Relaxed point defects in NdAlO3 (R-3c)

Each is one defect in a periodic cell, named by the atoms that it adds and removes. Nearby atoms may have rearranged, and its site needn't be the most stable one. Unless it was free, the lattice is the bulk crystal's, which may come from another functional.

One interstitial K atom (Al16KNd16O48, charge +1), loosely relaxed in r2SCAN:
81
Lattice="-5.3349 3.0801 8.6093 -5.3349 -3.0801 -8.6093 0 -6.1602 8.6093" pbc="T T T"
Nd -5.327 -3.078 -5.455
Al -8 -1.537 -4.288
O -4.107 -2.559 -3.565
O -5.68 -4.652 -3.283
O -6.645 -2.086 -3.107
Al -5.36 -3.115 -2.216
K -2.583 -2.693 -1.894
O -4.105 -4.231 -1.241
Nd -5.327 -6.199 -1.088
Nd -8.022 -1.551 -1.123
O -4.951 -1.51 -1.102
O -6.643 -3.607 -0.958
Nd -2.767 -0.71 -0.564
Al -7.992 -4.561 -0.055
O -2.917 -2.949 0.901
O -6.648 -0.987 0.901
O -4.006 -5.497 0.979
Nd -5.323 -3.067 1.004
O -5.544 -7.647 1.085
O -8.299 -3.079 1.05
O -1.246 -0.818 1.09
O -9.306 -0.602 1.125
O -6.7 -5.226 1.163
O -4.01 -0.448 1.261
Al -5.321 -6.114 2.149
Al -8.004 -1.527 2.07
Al -2.66 -1.521 2.214
O -4.015 -7.013 3.137
O -6.717 -2.469 3.097
O -1.371 -2.518 3.062
O -7.739 0.036 3.106
Nd -8.016 -4.618 3.184
O -5.103 -4.593 3.197
Nd -2.695 -4.615 3.192
Nd -5.345 0.003 3.242
O -6.71 -6.738 3.303
O -9.367 -2.153 3.285
O -4.019 -2.155 3.279
O -2.381 0.005 3.267
Al -5.332 -3.087 4.258
Al -0.06 -3.098 4.257
O -6.721 -3.995 5.219
O -1.371 -4.047 5.184
Nd -8.042 -1.838 5.16
O -6.394 0.94 5.157
O -5.593 -1.565 5.329
Nd -2.687 -1.523 5.345
O -3.906 0.581 5.282
O -8.303 -6.16 5.355
Nd -5.332 -6.2 5.358
O -4.018 -3.71 5.45
O -2.921 -6.245 5.524
O -9.371 -3.72 5.46
Al -8.001 -4.667 6.448
Al -2.659 -4.503 6.399
Al -5.236 -0.021 6.406
O -6.642 -5.588 7.342
O -3.9 -0.882 7.345
O -1.237 -5.34 7.432
O -7.734 -3.146 7.544
Nd -5.34 -3.025 7.479
O -2.378 -2.993 7.463
O -5.174 1.552 7.497
O -9.3 -5.244 7.637
O -3.995 -5.054 7.728
O -6.378 -0.904 7.723
Al -10.598 -6.118 8.601
Al -5.452 -6.084 8.63
Al -7.992 -1.598 8.602
O -4.04 -2.442 9.531
Nd -8.067 -4.57 9.694
O -5.714 -4.583 9.679
Nd -5.373 -0.006 9.664
Nd -2.642 -4.345 9.831
O -6.739 -2.109 9.858
Al -5.401 -3.051 10.745
O -4.048 -4.005 11.722
O -5.046 -1.527 11.803
O -6.744 -3.575 11.928
Al -7.994 -4.611 12.829
Nd -5.372 -3.074 13.939

One interstitial K atom (Al16KNd16O48, charge -1), loosely relaxed in r2SCAN:
81
Lattice="-5.3349 3.0801 8.6093 -5.3349 -3.0801 -8.6093 0 -6.1602 8.6093" pbc="T T T"
Nd -5.396 -3.087 -5.379
Al -5.348 -6.149 -4.218
O -5.578 -4.551 -3.353
O -6.551 -2.086 -3.251
O -3.914 -2.454 -3.197
Al -5.405 -3.118 -2.181
O -6.879 -3.787 -1.263
Nd -3.013 -1.359 -1.323
Nd -5.36 -6.179 -1.093
O -4.222 -4.116 -1.102
Nd -8.036 -1.565 -1.105
O -5.324 -1.636 -0.96
Al -5.338 -9.162 -0.027
Al -7.924 -4.662 -0.045
Al -2.741 -4.627 -0.04
O -5.407 -7.566 0.909
O -6.47 -5.199 0.998
O -7.878 -2.976 0.95
O -3.078 -3.021 0.987
Nd -5.394 -3.043 1.091
O -9.254 -0.622 1.063
O -3.942 -0.504 1.087
O -3.807 -5.51 1.199
O -6.535 -0.787 1.215
O -1.322 -0.468 1.279
Al -5.3 -6.178 2.108
Al -7.941 -1.476 2.172
Al -2.734 -1.497 2.156
O -6.798 -6.956 3.073
O -1.389 -2.561 3.108
O -4.154 -7.174 3.205
Nd -2.678 -4.611 3.165
O -4.132 -2.214 3.152
Nd -5.342 -0.049 3.248
O -5.208 -4.681 3.286
O -6.756 -2.478 3.265
O -9.376 -2.11 3.302
O -7.835 -0.025 3.286
Nd -7.753 -4.765 3.428
O -2.573 -0.144 3.406
Al -5.316 -3.063 4.317
Al -2.7 1.475 4.312
Nd -5.404 -6.142 5.333
O -2.834 -6.094 5.251
Nd -8.008 -1.529 5.323
O -5.419 -1.476 5.291
O -6.538 0.993 5.296
O -8.196 -6.153 5.354
O -3.887 -3.641 5.355
Nd -2.703 -1.557 5.359
O -6.561 -3.908 5.508
O -1.238 -3.923 5.466
O -9.229 -3.597 5.451
O -3.835 0.579 5.485
Al -2.704 -4.591 6.424
Al -5.347 0.014 6.4
Al -8.032 -4.605 6.511
O -6.931 -0.798 7.216
O -5.077 1.692 7.348
O -4.184 -5.307 7.414
O -1.51 -5.576 7.502
O -9.491 -5.208 7.458
Nd -5.409 -3.039 7.55
O -6.856 -5.618 7.559
O -2.566 -3.146 7.6
O -7.85 -3.175 7.697
O -4.2 -0.936 7.673
Al -5.403 -6.119 8.623
K -6.329 0.595 8.897
O -5.528 -4.503 9.548
Nd -8.041 -4.633 9.67
Nd -2.632 -4.638 9.658
O -6.468 -1.993 9.689
O -3.756 -2.501 9.842
Nd -4.603 -0.47 10.266
Al -5.354 -3.184 10.798
O -6.861 -3.723 11.686
O -4.172 -4.158 11.863
O -5.144 -1.699 12.063
Al -8.017 -4.613 12.851
Nd -5.352 -3.066 14.03

One interstitial K atom (Al16KNd16O48, atomic moments summing to 0.8 μB), loosely relaxed in r2SCAN:
81
Lattice="-5.3349 3.0801 8.6093 -5.3349 -3.0801 -8.6093 0 -6.1602 8.6093" pbc="T T T"
Nd -5.397 -3.097 -5.384
Al -5.349 -6.148 -4.219
O -5.577 -4.545 -3.357
O -3.906 -2.432 -3.169
O -6.542 -2.062 -3.247
Al -5.402 -3.115 -2.179
O -6.877 -3.775 -1.257
Nd -2.975 -1.396 -1.289
Nd -5.366 -6.181 -1.092
O -4.222 -4.126 -1.103
Nd -8.044 -1.57 -1.107
O -5.279 -1.627 -0.975
Al -5.332 -9.155 -0.026
Al -7.921 -4.663 -0.046
Al -2.739 -4.628 -0.039
O -5.41 -7.564 0.914
O -6.47 -5.19 1.004
O -7.891 -2.983 0.958
O -3.081 -3.002 0.966
Nd -5.395 -3.041 1.09
O -9.257 -0.621 1.063
O -3.94 -0.498 1.093
O -3.804 -5.507 1.205
O -6.54 -0.794 1.201
O -1.327 -0.467 1.274
Al -5.303 -6.176 2.112
Al -7.944 -1.476 2.169
Al -2.736 -1.494 2.163
O -6.811 -6.927 3.081
O -1.386 -2.565 3.099
O -4.171 -7.176 3.223
Nd -2.676 -4.606 3.161
O -4.128 -2.223 3.157
O -5.221 -4.694 3.303
O -6.757 -2.486 3.261
O -9.375 -2.125 3.294
Nd -5.348 -0.059 3.25
O -7.842 -0.025 3.287
Nd -7.778 -4.753 3.408
O -2.562 -0.142 3.41
Al -5.319 -3.069 4.317
Al -2.702 1.48 4.31
O -8.197 -6.136 5.326
Nd -5.387 -6.138 5.343
O -2.861 -6.108 5.269
Nd -8.01 -1.528 5.32
O -5.434 -1.487 5.302
O -6.536 0.999 5.295
O -3.892 -3.648 5.361
Nd -2.705 -1.555 5.365
O -6.557 -3.939 5.49
O -1.242 -3.935 5.454
O -9.229 -3.591 5.452
O -3.836 0.58 5.483
Al -2.704 -4.599 6.426
Al -5.347 0.014 6.398
Al -8.028 -4.607 6.504
O -6.949 -0.758 7.22
O -5.08 1.693 7.348
O -4.181 -5.329 7.402
O -6.844 -5.635 7.534
O -1.511 -5.59 7.5
O -9.481 -5.205 7.463
O -2.569 -3.149 7.603
Nd -5.4 -3.037 7.551
O -7.829 -3.172 7.688
O -4.206 -0.937 7.676
Al -5.398 -6.123 8.619
K -6.311 0.601 8.916
O -5.533 -4.5 9.536
Nd -8.041 -4.628 9.67
Nd -2.632 -4.635 9.658
O -6.467 -1.984 9.686
O -3.75 -2.496 9.852
Nd -4.619 -0.476 10.256
Al -5.358 -3.188 10.796
O -6.869 -3.708 11.691
O -4.179 -4.169 11.855
O -5.124 -1.699 12.059
Al -8.019 -4.612 12.855
Nd -5.349 -3.068 14.029
